Relaxed structures: P6/mmm TaB2(0001) on C2/c SrAl4O7(100)

6 cells of TaB2(0001) on 1 of SrAl4O7(100), with [1-100] along [001]; the film is strained by +3.7% and −2.5% in the plane and −0.4% along its normal. The learned potential PET-MAD placed the film on the substrate, for up to three pairs of terminations. DFT then relaxed up to 6 Å on each side of the interface, with the rest of the substrate held and the rest of the film rigid, and the same atoms of each slab alone.

The interface (24 Al, 48 B, 42 O, 6 Sr and 24 Ta atoms), relaxed in r2SCAN+rVV10:
144
Lattice="5.5341 0 0 0 9.0115 0 0 0 44.8" pbc="T T F"
O 3.358 8.813 7.105
Sr 4.38 6.594 7.395
O 5.155 2.238 8.073
O 3.278 4.504 8.066
Al 4.396 0.752 8.204
O 0.365 4.993 8.227
Al 2.046 8.602 8.362
Al 4.732 3.768 8.684
O 2.351 6.946 8.711
Al 1.942 5.258 8.849
O 0.226 8.619 8.82
O 2.951 0.815 9.279
O 4.585 3.908 10.52
O 1.818 4.798 10.561
Al 0.209 8.197 10.706
Al 2.981 0.793 11.009
O 5.219 6.613 11.179
Al 0.226 4.976 11.373
O 1.743 8.633 11.425
O 4.569 0.251 11.456
Al 3.043 3.896 11.456
O 2.549 2.282 11.723
Sr 0.548 1.714 12.946
O 0.548 4.277 12.946
O 3.315 4.734 12.946
Sr 3.315 7.298 12.946
O 2.1 0.35 14.432
O 4.867 8.661 14.432
O 4.215 2.335 14.511
Al 3.673 3.968 14.466
Al 0.906 5.043 14.466
O 1.448 6.676 14.511
Al 3.674 0.784 15.05
Al 0.907 8.228 15.05
O 2.083 4.002 15.324
O 4.85 5.009 15.324
O 3.581 0.504 16.817
O 0.814 8.508 16.817
Al 1.991 3.722 17.091
Al 4.758 5.29 17.091
O 1.449 2.171 17.63
O 4.216 6.841 17.63
Al 1.992 0.538 17.675
O 3.564 4.156 17.709
O 0.797 4.856 17.709
Al 4.759 8.474 17.675
O 5.116 0.229 19.195
Sr 5.116 2.792 19.195
Sr 2.349 6.22 19.195
O 2.349 8.783 19.195
O 1.118 4.243 20.524
O 3.853 4.811 20.48
Al 2.844 0.513 20.73
O 3.157 2.2 20.697
Al 0.061 8.527 20.721
O 0.429 6.833 20.768
Al 5.368 5.253 21.118
Al 2.648 3.76 21.224
O 1.409 0.115 21.731
O 4.122 8.738 21.713
O 0.621 2.421 22.697
O 2.53 4.511 22.881
O 5.281 5.043 22.903
Sr 1.26 6.934 23.302
Al 1.238 1.001 23.382
Al 0.964 3.864 23.47
Al 4.01 8.662 23.565
O 3.519 6.998 23.821
O 2.856 0.857 24.002
Al 3.84 5.234 24.064
O 0.13 8.833 24.065
O 1.133 4.014 25.164
Ta 2.999 1.033 26.279
Ta 3.053 7.046 26.318
Ta 0.234 8.572 26.298
Ta 0.232 2.567 26.433
Ta 2.987 4.049 26.405
Ta 0.262 5.526 26.442
B 2.065 8.554 27.841
B 1.169 1.026 27.864
B 4.805 1.016 27.884
B 2.064 2.514 27.894
B 3.931 2.523 27.885
B 4.849 4.039 27.931
B 2.083 5.565 27.899
B 3.941 5.564 27.89
B 1.181 7.067 27.863
B 4.826 7.082 27.887
B 3.93 8.556 27.855
B 1.173 4.036 27.973
Ta 0.231 2.528 29.544
Ta 3.014 4.041 29.52
Ta 0.235 5.554 29.535
Ta 2.994 1.038 29.559
Ta 2.995 7.052 29.551
Ta 0.23 8.547 29.569
B 1.159 1.039 31.195
B 4.838 1.039 31.194
B 2.071 2.541 31.194
B 3.926 2.541 31.195
B 1.159 4.043 31.195
B 4.838 4.043 31.194
B 2.071 5.545 31.194
B 3.926 5.545 31.195
B 1.159 7.046 31.195
B 4.838 7.047 31.194
B 2.071 8.549 31.194
B 3.926 8.548 31.195
Ta 2.999 1.039 32.844
Ta 0.232 2.541 32.844
Ta 2.999 4.043 32.844
Ta 0.232 5.545 32.844
Ta 2.999 7.047 32.844
Ta 0.232 8.549 32.844
B 1.161 1.039 34.475
B 4.837 1.038 34.475
B 2.07 2.54 34.475
B 3.928 2.541 34.475
B 1.161 4.043 34.475
B 4.837 4.042 34.475
B 2.07 5.544 34.475
B 3.928 5.545 34.475
B 1.161 7.046 34.475
B 4.837 7.046 34.475
B 2.07 8.548 34.475
B 3.928 8.548 34.475
Ta 2.998 1.036 36.105
Ta 0.231 2.538 36.105
Ta 2.998 4.04 36.105
Ta 0.231 5.542 36.105
Ta 2.998 7.044 36.105
Ta 0.231 8.546 36.105
B 1.167 1.036 37.723
B 4.833 1.038 37.726
B 2.066 2.54 37.726
B 3.934 2.538 37.723
B 1.167 4.04 37.723
B 4.833 4.042 37.726
B 2.066 5.544 37.726
B 3.934 5.542 37.723
B 1.167 7.044 37.723
B 4.833 7.046 37.726
B 2.066 8.547 37.726
B 3.934 8.546 37.723

The strained slab of P6/mmm TaB2(0001) alone (48 B and 24 Ta atoms), relaxed in r2SCAN+rVV10:
72
Lattice="5.5341 0 0 0 9.0115 0 0 0 25.6" pbc="T T F"
Ta 3.007 1.039 7.156
Ta 0.24 2.541 7.156
Ta 3.007 4.043 7.157
Ta 0.24 5.545 7.157
Ta 3.007 7.047 7.157
Ta 0.24 8.549 7.156
B 1.171 1.039 8.656
B 4.842 1.039 8.656
B 2.075 2.541 8.656
B 3.938 2.541 8.656
B 1.171 4.043 8.656
B 4.842 4.043 8.656
B 2.075 5.545 8.656
B 3.938 5.545 8.656
B 1.171 7.046 8.656
B 4.842 7.046 8.656
B 2.075 8.548 8.656
B 3.938 8.548 8.656
Ta 3.006 1.039 10.32
Ta 0.239 2.541 10.32
Ta 3.006 4.043 10.32
Ta 0.239 5.545 10.32
Ta 3.006 7.046 10.32
Ta 0.239 8.548 10.32
B 1.167 1.038 11.966
B 4.846 1.039 11.965
B 2.079 2.541 11.965
B 3.934 2.54 11.966
B 1.167 4.042 11.966
B 4.846 4.043 11.965
B 2.079 5.545 11.965
B 3.934 5.544 11.966
B 1.167 7.046 11.966
B 4.846 7.047 11.965
B 2.079 8.549 11.965
B 3.934 8.548 11.966
Ta 3.006 1.039 13.614
Ta 0.239 2.541 13.614
Ta 3.006 4.043 13.614
Ta 0.239 5.544 13.614
Ta 3.006 7.046 13.614
Ta 0.239 8.548 13.614
B 1.169 1.038 15.245
B 4.845 1.038 15.246
B 2.078 2.54 15.246
B 3.936 2.54 15.245
B 1.169 4.042 15.245
B 4.845 4.042 15.246
B 2.078 5.544 15.246
B 3.936 5.544 15.245
B 1.169 7.046 15.245
B 4.845 7.046 15.246
B 2.078 8.548 15.246
B 3.936 8.548 15.245
Ta 3.006 1.036 16.876
Ta 0.239 2.538 16.876
Ta 3.006 4.04 16.876
Ta 0.239 5.542 16.876
Ta 3.006 7.044 16.876
Ta 0.239 8.546 16.876
B 1.175 1.036 18.494
B 4.841 1.038 18.497
B 2.074 2.54 18.497
B 3.942 2.538 18.494
B 1.175 4.04 18.494
B 4.841 4.042 18.497
B 2.074 5.543 18.497
B 3.942 5.542 18.494
B 1.175 7.043 18.494
B 4.841 7.045 18.497
B 2.074 8.547 18.497
B 3.942 8.545 18.494

The interface (24 Al, 48 B, 42 O, 6 Sr and 24 Ta atoms), relaxed in r2SCAN+rVV10:
144
Lattice="5.5341 0 0 0 9.0115 0 0 0 44.8" pbc="T T F"
O 3.358 8.813 6.697
Sr 4.38 6.594 6.987
O 5.155 2.238 7.665
O 3.278 4.504 7.658
Al 4.396 0.752 7.796
O 0.365 4.993 7.819
Al 2.046 8.602 7.954
Al 4.732 3.768 8.276
O 2.351 6.946 8.303
Al 1.942 5.258 8.441
O 0.226 8.619 8.412
O 2.951 0.815 8.871
O 4.585 3.908 10.112
O 1.818 4.798 10.153
Al 0.209 8.197 10.298
Al 2.981 0.793 10.601
O 5.219 6.613 10.771
O 4.569 0.251 11.048
Al 3.043 3.896 11.048
Al 0.226 4.976 10.965
O 1.743 8.633 11.017
O 2.549 2.282 11.315
Sr 0.548 1.714 12.538
O 0.548 4.277 12.538
O 3.315 4.734 12.538
Sr 3.315 7.298 12.538
O 2.1 0.35 14.024
O 4.867 8.661 14.024
O 4.215 2.335 14.103
Al 3.673 3.968 14.058
Al 0.906 5.043 14.058
O 1.448 6.676 14.103
Al 3.674 0.784 14.642
Al 0.907 8.228 14.642
O 2.083 4.002 14.916
O 4.85 5.009 14.916
O 3.581 0.504 16.409
O 0.814 8.508 16.409
Al 1.991 3.722 16.683
Al 4.758 5.29 16.683
O 1.449 2.171 17.222
O 4.216 6.841 17.222
Al 1.992 0.538 17.267
O 3.564 4.156 17.301
O 0.797 4.856 17.301
Al 4.759 8.474 17.267
O 5.116 0.229 18.787
Sr 5.116 2.792 18.787
Sr 2.349 6.22 18.787
O 2.349 8.783 18.787
O 3.215 2.203 20.212
Al 2.602 0.595 20.285
O 1.184 4.251 20.346
O 3.998 4.885 20.354
Al 5.394 8.527 20.357
O 0.504 6.921 20.572
Al 2.769 3.734 20.845
Al 0.001 5.334 21.048
O 1.002 0.68 21.108
O 3.759 8.545 21.108
O 2.781 3.887 22.597
Al 0.864 0.848 22.918
Al 3.647 8.267 22.872
O 0.014 5.003 22.973
O 3.332 6.597 23.3
O 5.215 8.688 23.356
O 2.309 0.107 23.491
O 0.454 2.383 23.512
Al 1.301 3.806 23.582
Al 3.788 4.979 23.568
Sr 1.085 7.11 24.265
O 2.443 4.512 24.882
B 2.431 4.432 26.359
B 2.475 1.407 26.676
B 4.332 1.405 26.675
B 5.254 2.908 26.652
B 4.414 4.421 26.71
B 5.252 5.935 26.664
B 2.479 7.44 26.734
B 4.341 7.439 26.678
B 1.567 8.928 26.693
B 5.245 8.927 26.678
B 1.529 2.873 26.761
B 1.529 5.976 26.829
Ta 0.634 1.416 28.349
Ta 3.389 2.94 28.269
Ta 0.663 4.42 28.328
Ta 3.395 5.905 28.289
Ta 3.413 8.933 28.348
Ta 0.635 7.439 28.383
B 2.473 1.429 29.935
B 4.324 1.432 29.94
B 5.238 2.925 29.93
B 2.48 4.422 29.919
B 4.341 4.421 29.936
B 5.239 5.92 29.937
B 2.472 7.423 29.944
B 4.322 7.421 29.946
B 1.57 2.922 29.955
B 1.57 5.924 29.963
B 1.572 8.934 29.959
B 5.228 8.935 29.956
Ta 0.634 1.421 31.593
Ta 3.401 2.923 31.593
Ta 0.634 4.425 31.593
Ta 3.401 5.927 31.593
Ta 0.634 7.429 31.593
Ta 3.401 8.931 31.593
B 2.474 1.422 33.242
B 4.329 1.421 33.242
B 1.562 2.923 33.242
B 5.241 2.923 33.242
B 2.474 4.425 33.242
B 4.329 4.425 33.242
B 1.562 5.927 33.242
B 5.241 5.927 33.242
B 2.474 7.429 33.242
B 4.329 7.429 33.242
B 1.562 8.93 33.242
B 5.241 8.931 33.242
Ta 0.634 1.42 34.885
Ta 3.401 2.922 34.885
Ta 0.634 4.423 34.885
Ta 3.401 5.925 34.885
Ta 0.634 7.427 34.885
Ta 3.401 8.929 34.885
B 2.475 1.42 36.552
B 4.326 1.421 36.553
B 1.559 2.922 36.553
B 5.242 2.922 36.552
B 2.475 4.423 36.552
B 4.326 4.424 36.553
B 1.559 5.926 36.553
B 5.242 5.925 36.552
B 2.475 7.427 36.552
B 4.326 7.428 36.553
B 1.559 8.93 36.553
B 5.242 8.929 36.552
Ta 0.635 1.421 38.103
Ta 3.402 2.922 38.103
Ta 0.635 4.424 38.103
Ta 3.402 5.926 38.103
Ta 0.635 7.428 38.103
Ta 3.402 8.93 38.103

The strained slab of P6/mmm TaB2(0001) alone (48 B and 24 Ta atoms), relaxed in r2SCAN+rVV10:
72
Lattice="5.5341 0 0 0 9.0115 0 0 0 25.6" pbc="T T F"
B 2.47 1.423 7.083
B 4.332 1.423 7.083
B 1.564 2.925 7.083
B 5.236 2.925 7.083
B 2.469 4.426 7.083
B 4.331 4.427 7.083
B 1.564 5.928 7.083
B 5.237 5.929 7.083
B 2.469 7.431 7.083
B 4.331 7.43 7.083
B 1.564 8.933 7.083
B 5.236 8.932 7.083
Ta 0.633 1.423 8.731
Ta 3.4 2.925 8.731
Ta 0.633 4.427 8.731
Ta 3.4 5.928 8.731
Ta 0.633 7.431 8.731
Ta 3.4 8.932 8.731
B 2.469 1.423 10.338
B 4.332 1.423 10.338
B 1.565 2.925 10.338
B 5.236 2.925 10.338
B 2.469 4.427 10.338
B 4.332 4.427 10.338
B 1.565 5.928 10.338
B 5.236 5.928 10.338
B 2.469 7.43 10.338
B 4.332 7.43 10.338
B 1.565 8.932 10.338
B 5.236 8.932 10.338
Ta 0.633 1.423 11.987
Ta 3.4 2.925 11.987
Ta 0.633 4.427 11.987
Ta 3.4 5.929 11.987
Ta 0.633 7.431 11.987
Ta 3.4 8.932 11.987
B 2.473 1.423 13.635
B 4.328 1.423 13.636
B 1.56 2.925 13.636
B 5.24 2.925 13.635
B 2.473 4.427 13.635
B 4.328 4.426 13.636
B 1.56 5.928 13.636
B 5.24 5.929 13.635
B 2.473 7.431 13.635
B 4.328 7.43 13.636
B 1.56 8.932 13.636
B 5.24 8.933 13.635
Ta 0.633 1.421 15.279
Ta 3.4 2.923 15.279
Ta 0.633 4.425 15.279
Ta 3.4 5.927 15.279
Ta 0.633 7.429 15.279
Ta 3.4 8.931 15.279
B 2.474 1.421 16.946
B 4.325 1.422 16.946
B 1.558 2.924 16.946
B 5.241 2.923 16.946
B 2.474 4.425 16.946
B 4.325 4.426 16.946
B 1.558 5.928 16.946
B 5.241 5.927 16.946
B 2.474 7.429 16.946
B 4.325 7.43 16.946
B 1.558 8.932 16.946
B 5.241 8.931 16.946
Ta 0.634 1.422 18.497
Ta 3.401 2.924 18.497
Ta 0.634 4.426 18.497
Ta 3.401 5.928 18.497
Ta 0.634 7.43 18.497
Ta 3.401 8.932 18.497
